Relaxed surfaces of Hf3B4O12 (I-43d)

Miller indices refer to the conventional cell with roughly a = 9.4 Å. A slab's termination, or an adsorbate's site, needn't be the most stable one. Unless it was free, the lattice is the bulk crystal's, which may come from another functional.

A (110) slab (16 B, 12 Hf and 48 O atoms), relaxed in r2SCAN with the first 32 atoms held:
76
Lattice="8.2843 0 0 -2.7614 7.8105 0 0 0 29.3903" pbc="T T F"
O -0.61 7.249 11.744
B 0.277 6.25 11.993
Hf 2.071 4.393 12.159
O 4.913 0.884 12.303
O 4.041 4.969 12.614
O -0.101 5.175 12.734
Hf -2.071 5.858 13.004
O 4.913 7.488 13.275
O 6.099 3.514 13.394
O 1.957 2.974 13.706
Hf 6.213 1.464 13.85
B 0.277 0.392 14.016
O -1.246 7.699 14.264
O 1.957 5.228 14.383
O -0.101 1.571 14.576
B 1.929 3.905 14.695
B 6.071 3.905 14.695
O 4.041 1.571 14.814
O 6.099 5.228 15.007
O 2.896 7.699 15.126
B 4.42 0.392 15.375
Hf 2.071 1.464 15.541
O 6.099 2.974 15.685
O 1.957 3.514 15.996
O 0.771 7.488 16.116
Hf 2.071 5.858 16.386
O 4.041 5.175 16.657
O -0.101 4.969 16.776
O 0.771 0.884 17.088
Hf 6.213 4.393 17.232
B 4.42 6.25 17.398
O 3.532 7.249 17.646
O 2.784 3.946 7.6
O 5.39 5.718 8.096
O 2.254 7.103 8.236
O 6.546 1.274 8.278
Hf 3.468 5.356 8.409
B -1.628 5.564 8.534
B 5.678 0.387 8.735
O -1.107 4.304 8.748
O -0.79 6.632 8.809
O 0.984 1.815 8.88
Hf -0.72 2.569 9.424
B 1.798 2.285 9.859
Hf 0.449 7.583 9.904
O 5.237 0.504 10.073
O 2.993 1.714 10.103
O 3.473 4.699 10.405
O 1.2 3.202 10.753
O 5.733 5.397 11.083
B 5.66 1.141 11.225
O 6.798 1.889 11.214
O 1.42 6.162 11.246
B 4.469 5.013 11.298
B 0.328 5.011 18.092
O 5.563 6.162 18.144
B 1.517 1.141 18.165
O 2.657 1.888 18.176
O 1.592 5.395 18.307
O 5.341 3.203 18.636
O -0.669 4.697 18.985
O 1.094 0.506 19.318
O 7.133 1.714 19.284
B 5.939 2.285 19.529
Hf 4.591 7.583 19.486
Hf 3.421 2.57 19.967
O 5.125 1.816 20.508
O 3.034 4.304 20.644
O 3.351 6.632 20.58
B 1.535 0.388 20.656
B 2.512 5.564 20.857
Hf -0.675 5.356 20.981
O 2.403 1.274 21.113
O -1.889 7.103 21.154
O 1.246 5.719 21.294
O -1.358 3.946 21.791

A (110) slab (32 B, 24 Hf and 96 O atoms), relaxed in r2SCAN with the first 62 atoms held:
152
Lattice="8.2843 0 0 -2.7614 15.621 0 0 0 28.5282" pbc="T T F"
Hf 2.071 4.393 11.728
Hf 4.833 12.204 11.728
B 4.42 5.466 11.894
B -1.103 13.276 11.894
O 5.657 5.969 12.142
O 0.134 13.78 12.142
O 6.099 0.63 12.261
O 0.576 8.441 12.261
O 4.041 4.286 12.454
O -1.481 12.097 12.454
B 1.929 1.953 12.573
B 6.071 1.953 12.573
B 0.549 9.763 12.573
B 4.691 9.763 12.573
O -0.101 4.286 12.692
O 2.661 12.097 12.692
O 1.957 0.63 12.885
O 4.718 8.441 12.885
O 1.515 5.969 13.004
O 4.277 13.78 13.004
B 0.277 5.466 13.252
B 3.039 13.276 13.252
Hf 6.213 4.393 13.419
Hf 0.69 12.204 13.419
O 1.957 2.884 13.563
O 4.718 10.695 13.563
O 6.099 2.344 13.874
O 0.576 10.154 13.874
O -0.61 6.18 13.994
O 2.152 13.991 13.994
Hf 6.213 0 14.264
Hf 0.69 7.811 14.264
O -0.101 0.682 14.535
O 2.661 8.493 14.535
O 4.041 0.889 14.654
O -1.481 8.699 14.654
O 4.913 4.974 14.966
O -0.61 12.785 14.966
Hf 2.071 1.464 15.11
Hf 4.833 9.275 15.11
B 3.039 7.418 15.276
B -2.484 15.229 15.276
O 2.152 6.419 15.524
O 4.913 14.23 15.524
O 7.038 4.223 15.643
O 1.515 12.033 15.643
O 4.277 7.382 15.836
O -1.246 15.192 15.836
B 4.42 0.785 15.955
B 5.8 4.69 15.955
B -1.103 8.595 15.955
B 0.277 12.5 15.955
O 2.896 3.476 16.074
O 5.657 11.287 16.074
O 5.657 0.318 16.267
O 0.134 8.128 16.267
O 0.771 2.514 16.386
O 3.532 10.324 16.386
B 1.658 3.513 16.635
B 4.42 11.324 16.635
Hf 3.452 5.37 16.801
Hf -2.071 13.18 16.801
O 4.149 3.035 6.764
O 6.465 3.884 6.928
B 5.393 3.198 7.312
O 0.397 12.29 7.678
O 1.624 4.052 7.938
O 3.751 12.73 8.009
O -0.554 6.623 8.081
Hf -0.538 4.669 8.241
B 0.333 11.125 8.379
Hf 3.247 2.559 8.465
O 5.351 2.565 8.619
O 1.633 8.158 8.628
O -0.533 10.138 8.636
O 1.704 1.226 8.761
Hf 1.954 12.912 8.807
O 4.069 7.723 8.948
O -0.424 2.506 8.983
B 0.461 1.51 9.233
B 1.936 4.539 9.167
B 6.964 6.688 9.236
O 1.529 10.994 9.213
B 4.334 12.576 9.245
O 2.808 15.365 9.19
B 2.824 8.183 9.277
O 6.485 5.407 9.576
O 0.608 14.538 9.612
B 1.544 15.523 9.628
O 3.126 4.086 9.733
O 5.5 12.19 9.741
O 1 5.018 10.019
O 6.805 7.801 10.042
Hf 0.596 9.171 10.004
Hf 6.325 1.484 10.06
O -0.014 0.618 10.19
O 3.929 1.132 10.155
O 3.365 12.834 10.32
O 2.738 8.715 10.572
Hf 4.752 7.887 10.817
Hf -0.82 15.618 10.878
O 3.499 6.168 11.203
O -2 14.072 11.236
O 1.804 2.324 11.27
O 4.857 10.119 11.269
O 6.152 2.873 11.563
O 0.542 10.703 11.606
O 3.495 1.046 16.946
O 6.186 8.811 16.904
O -0.056 12.703 17.249
O 1.244 4.589 17.339
O 5.462 4.875 17.263
O 4.04 12.421 17.372
Hf 7.608 3.749 17.615
Hf 2.08 11.935 17.679
O 2.121 14.121 18.041
O 6.069 2.318 18.211
O -2.024 14.717 18.217
O 2.862 6.784 18.333
O -0.25 10.196 18.387
Hf 4.711 0.51 18.546
O 2.127 10.039 18.741
O 3.328 4.552 18.819
O 6.113 12.128 18.838
B 7.002 1.654 18.941
O 0.007 2.048 18.943
Hf 6.703 8.72 18.937
B 0.81 9.646 18.939
O -0.712 4.819 19.207
O 4.592 8.93 19.152
B 2.959 5.806 19.274
B 1.529 13.802 19.305
O 6.653 0.471 19.568
O 6.463 6.856 19.597
O 1.533 12.491 19.574
O 0.68 8.488 19.715
Hf 0.459 0.033 19.804
Hf 2.749 8.332 19.795
B 5.974 12.916 19.796
O 3.884 2.02 19.895
B 6.621 5.546 19.856
O 1.106 14.935 19.932
B 4.871 9.288 20.544
Hf 4.026 4.069 20.649
O 2.987 6.052 20.598
O 5.788 4.828 20.734
O 6.157 9.585 20.717
O 5.796 13.795 20.716
O 1.874 0.972 20.8
B 2.874 1.856 20.894
O 3.761 9.087 21.322
O 2.987 2.873 21.83
